Relaxed surfaces of NaZr5N7 (Cmcm)

Miller indices refer to the conventional cell with roughly a = 3.2 Å, b = 10.7 Å, c = 19.4 Å. A slab's termination, or an adsorbate's site, needn't be the most stable one. Unless it was free, the lattice is the bulk crystal's, which may come from another functional.

A (130) slab (70 N, 10 Na and 50 Zr atoms), relaxed in r2SCAN:
130
Lattice="7.2139 0 0 0 19.7958 0 0 0 27.6771" pbc="T T F"
N 1.455 4.949 7.432
Na 5.824 4.949 7.481
N 4.051 3 7.727
N 4.051 6.898 7.727
Zr 2.024 3.16 8.039
Zr 2.024 6.738 8.039
N 7.17 1.91 8.472
N 7.17 7.988 8.472
Zr 5.018 1.555 8.577
Zr 5.018 8.343 8.577
N 2.873 0.558 9.02
N 2.873 9.34 9.02
Zr 0.773 0.091 9.186
Zr 0.773 9.807 9.186
N 5.81 10.585 9.431
N 5.81 19.108 9.431
Zr 3.683 11.323 9.692
Zr 3.683 18.371 9.692
N 6.422 4.949 9.848
Na 4.008 4.949 9.932
N 1.501 11.826 9.877
N 1.501 17.868 9.877
N 0.057 14.847 10.037
N 1.997 3.3 10.148
N 1.997 6.598 10.148
Zr 6.648 12.932 10.09
Zr 6.648 16.761 10.09
N 4.57 13.101 10.28
Na 2.532 14.847 10.323
N 4.57 16.593 10.28
Zr 7.108 3.192 10.402
Zr 7.108 6.706 10.402
N 5.02 1.988 10.728
N 5.02 7.91 10.728
Zr 2.876 1.661 10.916
Zr 2.876 8.237 10.916
N 0.745 0.654 11.233
N 0.745 9.244 11.233
Zr 5.826 0.055 11.465
Zr 5.826 9.843 11.465
N 3.688 10.569 11.692
N 3.688 19.125 11.692
Zr 1.542 11.49 11.972
Zr 1.542 18.203 11.972
N 6.618 11.968 12.129
N 6.618 17.725 12.129
Na 1.895 4.949 12.345
N 4.301 4.949 12.313
Zr 4.49 13.084 12.399
Zr 4.49 16.609 12.399
N 7.063 3.242 12.558
N 7.063 6.656 12.558
N 2.41 13.165 12.718
N 2.41 16.529 12.718
Zr 4.976 3.189 12.849
Zr 4.976 6.709 12.849
Na 0.385 14.847 12.897
N 5.215 14.847 12.897
N 2.874 1.987 13.139
N 2.874 7.91 13.139
Zr 0.742 1.623 13.333
Zr 0.742 8.275 13.333
N 5.812 0.613 13.605
N 5.812 9.285 13.605
Zr 3.669 0 13.839
Zr 3.669 9.898 13.839
N 1.525 10.511 14.072
N 1.525 19.183 14.072
Zr 6.595 11.521 14.344
Zr 6.595 18.173 14.344
N 4.463 11.885 14.538
N 4.463 17.808 14.538
N 2.122 4.949 14.78
Na 6.953 4.949 14.78
Zr 2.361 13.086 14.828
Zr 2.361 16.607 14.828
N 4.928 3.267 14.959
N 4.928 6.631 14.959
N 0.274 13.14 15.119
N 0.274 16.554 15.119
Zr 2.848 3.186 15.279
Zr 2.848 6.711 15.279
Na 5.443 14.847 15.332
N 3.037 14.847 15.364
N 0.719 2.07 15.548
N 0.719 7.827 15.548
Zr 5.796 1.593 15.705
Zr 5.796 8.305 15.705
N 3.649 0.671 15.985
N 3.649 9.227 15.985
Zr 1.511 9.953 16.212
Zr 1.511 19.741 16.212
N 6.592 10.552 16.444
N 6.592 19.142 16.444
Zr 4.461 11.559 16.761
Zr 4.461 18.135 16.761
N 2.318 11.886 16.949
N 2.318 17.807 16.949
Zr 0.23 13.09 17.275
Zr 0.23 16.604 17.275
N 2.768 3.203 17.398
Na 4.805 4.949 17.354
N 2.768 6.695 17.398
N 5.341 13.198 17.529
N 5.341 16.496 17.529
Zr 0.689 3.034 17.587
N 0.066 4.949 17.64
Zr 0.689 6.863 17.587
Na 3.329 14.847 17.745
N 5.837 1.928 17.8
N 5.837 7.97 17.8
N 0.916 14.847 17.829
Zr 3.655 1.425 17.986
Zr 3.655 8.473 17.986
N 1.527 0.687 18.246
N 1.527 9.211 18.246
Zr 6.564 9.989 18.491
Zr 6.564 19.705 18.491
N 4.465 10.456 18.658
N 4.465 19.238 18.658
Zr 2.319 11.453 19.1
Zr 2.319 18.241 19.1
N 0.167 11.808 19.205
N 0.167 17.886 19.205
Zr 5.313 13.057 19.638
Zr 5.313 16.636 19.638
N 3.286 12.898 19.95
N 3.286 16.796 19.95
Na 1.513 14.847 20.196
N 5.883 14.847 20.245

A (001) slab (28 N, 4 Na and 20 Zr atoms), relaxed in r2SCAN:
52
Lattice="5.5985 0 0 -1.8485 6.1626 0 0 0 34.7958" pbc="T T F"
Na 2.193 2.328 7.547
N 4.375 2.827 7.916
N 1.497 0.39 9.035
Zr -0.98 4.421 9.155
Zr -0.262 1.637 9.27
N 0.789 3.441 9.389
N 2.682 5.827 10.435
N 3.667 2.721 10.558
Zr 2.624 0.732 10.741
Zr 1.902 3.912 10.973
N 0.912 1.855 11.813
N -0.003 5.017 11.791
Zr -1.828 6.143 12.447
Zr -0.89 3.019 12.45
N 3.797 1.089 13.091
N 2.863 4.159 13.092
Zr 1.999 2.219 14.037
Zr 1.064 5.312 14.034
N 1.062 0.261 14.42
N 0.152 3.354 14.427
Zr 4.878 1.408 15.623
Zr 3.952 4.49 15.62
N 3.105 2.554 15.688
N 2.181 5.639 15.685
Na 2.248 0.622 17.407
N 0.081 1.651 17.4
Na 1.323 3.703 17.389
N -0.843 4.732 17.396
N 3.106 2.558 19.111
N 2.181 5.636 19.108
Zr 4.877 1.409 19.176
Zr 3.954 4.49 19.173
N 1.076 0.272 20.369
N 0.138 3.342 20.376
Zr 1.988 2.231 20.762
Zr 1.075 5.3 20.758
N 3.787 1.078 21.704
N 2.873 4.17 21.705
Zr -0.903 3.061 22.349
Zr -1.815 6.1 22.346
N 0.921 1.935 23.005
N -0.012 4.936 22.982
Zr 2.826 0.83 23.823
Zr 1.699 3.813 24.055
N 2.742 5.802 24.238
N 3.606 2.746 24.361
N 1.714 0.36 25.407
Zr -1.186 4.718 25.526
Zr -0.056 1.339 25.641
N 0.573 3.472 25.761
N 3.45 5.908 26.88
Na 1.269 5.409 27.249
